Relaxed structures: R-3m YOF(0001) on I4/mmm BaO2(001)

6 cells of YOF(0001) on 5 of BaO2(001), with [1-210] along [100]; the film is strained by +0.1% and −3.7% in the plane and +1.9% along its normal. The learned potential PET-MAD placed the film on the substrate, for up to three pairs of terminations. DFT then relaxed up to 6 Å on each side of the interface, with the rest of the substrate held and the rest of the film rigid, and the same atoms of each slab alone.

The interface (30 Ba, 36 F, 96 O and 36 Y atoms), relaxed in r2SCAN+rVV10:
198
Lattice="3.7904 0 0 0 18.9518 0 0 0 51.84" pbc="T T F"
O 3.787 3.781 6.597
O 3.787 7.572 6.597
O 3.787 11.362 6.597
O 3.787 15.152 6.597
O 3.787 18.943 6.597
Ba 1.89 1.881 7.356
Ba 1.89 5.672 7.356
Ba 1.89 9.462 7.356
Ba 1.89 13.252 7.356
Ba 1.89 17.043 7.356
O 3.784 3.783 8.091
O 3.784 7.573 8.091
O 3.784 11.364 8.091
O 3.784 15.154 8.091
O 3.784 18.944 8.091
O 1.892 1.896 9.994
O 1.892 5.687 9.994
O 1.892 9.477 9.994
O 1.892 13.268 9.994
O 1.892 17.058 9.994
Ba 3.787 3.784 10.736
Ba 3.787 7.574 10.736
Ba 3.787 11.365 10.736
Ba 3.787 15.155 10.736
Ba 3.787 18.945 10.736
O 1.895 1.895 11.473
O 1.895 5.686 11.473
O 1.895 9.476 11.473
O 1.895 13.266 11.473
O 1.895 17.057 11.473
O 0 0 13.389
O 0 3.79 13.389
O 0 7.581 13.389
O 0 11.371 13.389
O 0 15.161 13.389
Ba 1.895 1.895 14.134
Ba 1.895 5.686 14.134
Ba 1.895 9.476 14.134
Ba 1.895 13.266 14.134
Ba 1.895 17.057 14.134
O 0 0 14.879
O 0 3.79 14.879
O 0 7.581 14.879
O 0 11.371 14.879
O 0 15.161 14.879
O 1.895 1.895 16.796
O 1.895 5.686 16.796
O 1.895 9.476 16.796
O 1.895 13.266 16.796
O 1.895 17.057 16.796
Ba 0 0 17.541
Ba 0 3.79 17.541
Ba 0 7.581 17.541
Ba 0 11.371 17.541
Ba 0 15.161 17.541
O 1.895 1.895 18.286
O 1.895 5.686 18.286
O 1.895 9.476 18.286
O 1.895 13.266 18.286
O 1.895 17.057 18.286
O 0 0 20.202
O 0 3.79 20.202
O 0 7.581 20.202
O 0 11.371 20.202
O 0 15.161 20.202
Ba 1.894 5.678 20.948
Ba 1.894 9.474 20.945
Ba 1.895 13.271 20.947
Ba 1.894 1.892 20.951
Ba 1.895 17.058 20.951
O 0.002 0.001 21.683
O 3.787 3.78 21.684
O 0.002 7.575 21.682
O 3.789 11.376 21.681
O 3.788 15.175 21.683
O 1.873 1.873 23.629
O 1.868 5.641 23.598
O 1.95 9.475 23.581
O 1.826 13.309 23.588
O 1.945 17.085 23.632
Ba 0.038 3.771 24.346
Ba 3.752 7.563 24.32
Ba 0.005 11.377 24.314
Ba 0.02 15.184 24.346
Ba 3.752 0.006 24.352
O 1.898 1.899 25.118
O 1.895 5.689 25.085
O 1.877 9.476 25.066
O 1.906 13.263 25.071
O 1.887 17.058 25.119
F 2.857 0.197 27.204
F 0.788 3.459 27.234
F 0.773 15.883 27.244
F 2.83 6.63 27.361
F 0.809 9.695 27.422
F 2.83 12.76 27.39
Y 0.873 1.304 28.307
Y 2.764 17.052 28.31
Y 2.757 4.488 28.38
Y 0.869 13.876 28.417
Y 0.876 7.625 28.478
Y 2.757 10.74 28.489
O 2.758 2.328 28.911
O 0.881 18.098 28.89
O 0.871 5.48 29.003
O 2.75 14.935 28.975
O 2.762 8.625 29.081
O 0.873 11.769 29.064
O 0.865 1.308 30.596
O 2.77 17.115 30.609
O 2.765 4.455 30.661
O 0.868 7.611 30.739
O 0.861 13.954 30.689
O 2.765 10.782 30.752
Y 2.761 2.326 31.216
Y 2.759 14.99 31.249
Y 0.873 18.134 31.198
Y 0.869 5.477 31.279
Y 2.763 8.648 31.326
Y 0.868 11.824 31.311
F 2.763 0.241 32.304
F 0.868 3.366 32.325
F 0.869 16.06 32.321
F 2.763 6.524 32.363
F 0.869 9.709 32.379
F 2.761 12.898 32.359
F 2.763 2.396 33.706
F 0.867 5.554 33.706
F 2.763 8.713 33.706
F 0.867 11.871 33.706
F 2.763 15.03 33.706
F 0.867 18.189 33.706
Y 2.762 0.283 34.787
Y 0.867 3.441 34.787
Y 2.762 6.6 34.787
Y 0.867 9.759 34.787
Y 2.762 12.917 34.787
Y 0.867 16.076 34.787
O 0.867 1.313 35.369
O 2.762 4.471 35.369
O 0.867 7.63 35.369
O 2.762 10.789 35.369
O 0.867 13.947 35.369
O 2.762 17.106 35.369
O 2.763 0.292 37.089
O 0.868 3.451 37.089
O 2.763 6.609 37.089
O 0.868 9.768 37.089
O 2.763 12.927 37.089
O 0.868 16.085 37.089
Y 0.868 1.322 37.673
Y 2.763 4.481 37.673
Y 0.868 7.639 37.673
Y 2.763 10.798 37.673
Y 0.868 13.956 37.673
Y 2.763 17.115 37.673
F 2.763 2.368 38.752
F 0.868 5.527 38.752
F 2.763 8.686 38.752
F 0.868 11.844 38.752
F 2.763 15.003 38.752
F 0.868 18.162 38.752
F 0.867 1.343 40.105
F 2.763 4.501 40.105
F 0.867 7.66 40.105
F 2.763 10.819 40.105
F 0.867 13.977 40.105
F 2.763 17.136 40.105
Y 2.761 2.402 41.197
Y 0.866 5.56 41.197
Y 2.761 8.719 41.197
Y 0.866 11.878 41.197
Y 2.761 15.036 41.197
Y 0.866 18.195 41.197
O 2.763 0.272 41.783
O 0.867 3.43 41.783
O 2.763 6.589 41.783
O 0.867 9.748 41.783
O 2.763 12.906 41.783
O 0.867 16.065 41.783
O 2.764 2.427 43.473
O 0.869 5.586 43.473
O 2.764 8.744 43.473
O 0.869 11.903 43.473
O 2.764 15.062 43.473
O 0.869 18.22 43.473
Y 2.763 0.293 44.069
Y 0.868 3.452 44.069
Y 2.763 6.61 44.069
Y 0.868 9.769 44.069
Y 2.763 12.928 44.069
Y 0.868 16.086 44.069
F 0.87 1.371 45.173
F 2.765 4.529 45.173
F 0.87 7.688 45.173
F 2.765 10.847 45.173
F 0.87 14.005 45.173
F 2.765 17.164 45.173

The strained slab of R-3m YOF(0001) alone (36 F, 36 O and 36 Y atoms), relaxed in r2SCAN+rVV10:
108
Lattice="3.7904 0 0 0 18.9518 0 0 0 32" pbc="T T F"
F 2.758 0.207 7.07
F 0.863 3.366 7.07
F 2.758 6.524 7.07
F 0.863 9.683 7.07
F 2.758 12.842 7.07
F 0.863 16 7.07
Y 0.862 1.283 8.172
Y 2.758 4.441 8.172
Y 0.862 7.6 8.172
Y 2.758 10.759 8.172
Y 0.862 13.917 8.172
Y 2.758 17.076 8.172
O 2.758 2.308 8.763
O 0.863 5.467 8.763
O 2.758 8.626 8.763
O 0.863 11.784 8.763
O 2.758 14.943 8.763
O 0.863 18.102 8.763
O 0.863 1.307 10.45
O 2.758 4.466 10.45
O 0.863 7.625 10.45
O 2.758 10.783 10.45
O 0.863 13.942 10.45
O 2.758 17.1 10.45
Y 2.758 2.336 11.039
Y 0.862 5.495 11.039
Y 2.758 8.654 11.039
Y 0.862 11.812 11.039
Y 2.758 14.971 11.039
Y 0.862 18.129 11.039
F 2.758 0.237 12.119
F 0.862 3.396 12.119
F 2.758 6.554 12.119
F 0.862 9.713 12.119
F 2.758 12.871 12.119
F 0.862 16.03 12.119
F 2.756 2.394 13.486
F 0.861 5.553 13.486
F 2.756 8.712 13.486
F 0.861 11.87 13.486
F 2.756 15.029 13.486
F 0.861 18.188 13.486
Y 2.756 0.281 14.567
Y 0.861 3.44 14.567
Y 2.756 6.599 14.567
Y 0.861 9.757 14.567
Y 2.756 12.916 14.567
Y 0.861 16.075 14.567
O 0.861 1.312 15.149
O 2.756 4.47 15.149
O 0.861 7.629 15.149
O 2.756 10.787 15.149
O 0.861 13.946 15.149
O 2.756 17.105 15.149
O 2.756 0.291 16.869
O 0.861 3.449 16.869
O 2.756 6.608 16.869
O 0.861 9.767 16.869
O 2.756 12.925 16.869
O 0.861 16.084 16.869
Y 0.861 1.321 17.453
Y 2.756 4.479 17.453
Y 0.861 7.638 17.453
Y 2.756 10.797 17.453
Y 0.861 13.955 17.453
Y 2.756 17.114 17.453
F 2.756 2.367 18.532
F 0.861 5.526 18.532
F 2.756 8.684 18.532
F 0.861 11.843 18.532
F 2.756 15.002 18.532
F 0.861 18.16 18.532
F 0.861 1.341 19.885
F 2.756 4.5 19.885
F 0.861 7.659 19.885
F 2.756 10.817 19.885
F 0.861 13.976 19.885
F 2.756 17.135 19.885
Y 2.754 2.401 20.977
Y 0.859 5.559 20.977
Y 2.754 8.718 20.977
Y 0.859 11.877 20.977
Y 2.754 15.035 20.977
Y 0.859 18.194 20.977
O 2.756 0.27 21.563
O 0.861 3.429 21.563
O 2.756 6.588 21.563
O 0.861 9.746 21.563
O 2.756 12.905 21.563
O 0.861 16.064 21.563
O 2.758 2.426 23.253
O 0.862 5.585 23.253
O 2.758 8.743 23.253
O 0.862 11.902 23.253
O 2.758 15.06 23.253
O 0.862 18.219 23.253
Y 2.757 0.292 23.85
Y 0.862 3.451 23.85
Y 2.757 6.609 23.85
Y 0.862 9.768 23.85
Y 2.757 12.927 23.85
Y 0.862 16.085 23.85
F 0.864 1.37 24.954
F 2.759 4.528 24.954
F 0.864 7.687 24.954
F 2.759 10.846 24.954
F 0.864 14.004 24.954
F 2.759 17.163 24.954
